Relaxed crystal structures

Cu2MgSiSe4 (Pmn21), relaxed in HSE06:
{"group": "Pmn2_1", "cell": {"a": 7.987, "b": 6.833, "c": 6.539}, "sites": [["Cu", "4b", 0.2471, 0.1781, 0], ["Mg", "2a", 0, 0.3476, 0.4883], ["Si", "2a", 0, 0.6765, 0.9914], ["Se", "2a", 0, 0.3579, 0.8856], ["Se", "2a", 0, 0.6945, 0.3413], ["Se", "4b", 0.2307, 0.8387, 0.8709]]}

AgCuZnSiTe4 (I-4), relaxed in HSE06:
{"group": "I-4", "cell": {"a": 6.074, "c": 12.349}, "sites": [["Ag", "2a", 0, 0, 0], ["Cu", "2b", 0, 0, 0.5], ["Zn", "2c", 0, 0.5, 0.25], ["Si", "2d", 0, 0.5, 0.75], ["Te", "8g", 0.2264, 0.25, 0.6282]]}

AgCuZnSiTe4 (I-4), relaxed in HSE06:
{"group": "I-4", "cell": {"a": 6.223, "c": 11.756}, "sites": [["Ag", "2a", 0, 0, 0], ["Si", "2b", 0, 0, 0.5], ["Cu", "2c", 0, 0.5, 0.25], ["Zn", "2d", 0, 0.5, 0.75], ["Te", "8g", 0.264, 0.2728, 0.1277]]}

AgCuZnSiTe4 (Pc), relaxed in HSE06:
{"group": "Pc", "cell": {"a": 7.096, "b": 7.362, "c": 11.237, "beta": 129.09}, "sites": [["Ag", "2a", 0, 0.1524, 0], ["Cu", "2a", 0.2486, 0.3297, 0.752], ["Zn", "2a", 0.7456, 0.3247, 0.2454], ["Si", "2a", 0.5022, 0.1785, 0.4994], ["Te", "2a", 0.1501, 0.1986, 0.5043], ["Te", "2a", 0.3868, 0.3387, 0.2634], ["Te", "2a", 0.6009, 0.1497, 0.9935], ["Te", "2a", 0.8658, 0.3341, 0.7353]]}

Cu2ZnSiSe3S (Cm), relaxed in HSE06:
{"group": "Cm", "cell": {"a": 7.699, "b": 7.765, "c": 6.711, "beta": 124.61}, "sites": [["Cu", "4b", 0, 0.2356, 0], ["Zn", "2a", 0.4868, 0, 0.4817], ["Si", "2a", 0.9989, 0, 0.4827], ["Se", "2a", 0.6363, 0, 0.2342], ["Se", "4b", 0.1182, 0.2353, 0.7329], ["S", "2a", 0.1088, 0, 0.2497]]}

Cu2ZnSiSe3S (Pc), relaxed in HSE06:
{"group": "Pc", "cell": {"a": 6.36, "b": 6.71, "c": 10.044, "beta": 129.27}, "sites": [["Cu", "2a", 0, 0.1337, 0], ["Cu", "2a", 0.2309, 0.3204, 0.7366], ["Zn", "2a", 0.7483, 0.32, 0.2506], ["Si", "2a", 0.4846, 0.1761, 0.4971], ["S", "2a", 0.1466, 0.1799, 0.4981], ["Se", "2a", 0.3632, 0.3296, 0.2542], ["Se", "2a", 0.6089, 0.1415, 0.9923], ["Se", "2a", 0.853, 0.3264, 0.7403]]}

Cu2ZnSiTe3S (Cm), relaxed in HSE06:
{"group": "Cm", "cell": {"a": 8.163, "b": 8.282, "c": 7.042, "beta": 124.52}, "sites": [["Cu", "4b", 0, 0.2231, 0], ["Zn", "2a", 0.471, 0, 0.4637], ["Si", "2a", 0.0043, 0, 0.4633], ["Te", "2a", 0.626, 0, 0.209], ["Te", "4b", 0.1186, 0.2401, 0.7296], ["S", "2a", 0.1088, 0, 0.2387]]}

Cu2ZnSiTe3S (P1), relaxed in HSE06:
{"group": "P1", "cell": {"a": 5.865, "b": 5.848, "c": 7.127, "alpha": 65.12, "beta": 65.33, "gamma": 90.36}, "sites": [["Cu", "1a", 0.01, 0.01, 0.02], ["Si", "1a", 0.4718, 0.4709, 0.0139], ["Cu", "1a", 0.7883, 0.2323, 0.4767], ["Zn", "1a", 0.235, 0.7742, 0.4873], ["S", "1a", 0.1432, 0.1421, 0.2369], ["Te", "1a", 0.6123, 0.6018, 0.2531], ["Te", "1a", 0.3771, 0.869, 0.7576], ["Te", "1a", 0.857, 0.3633, 0.7579]]}
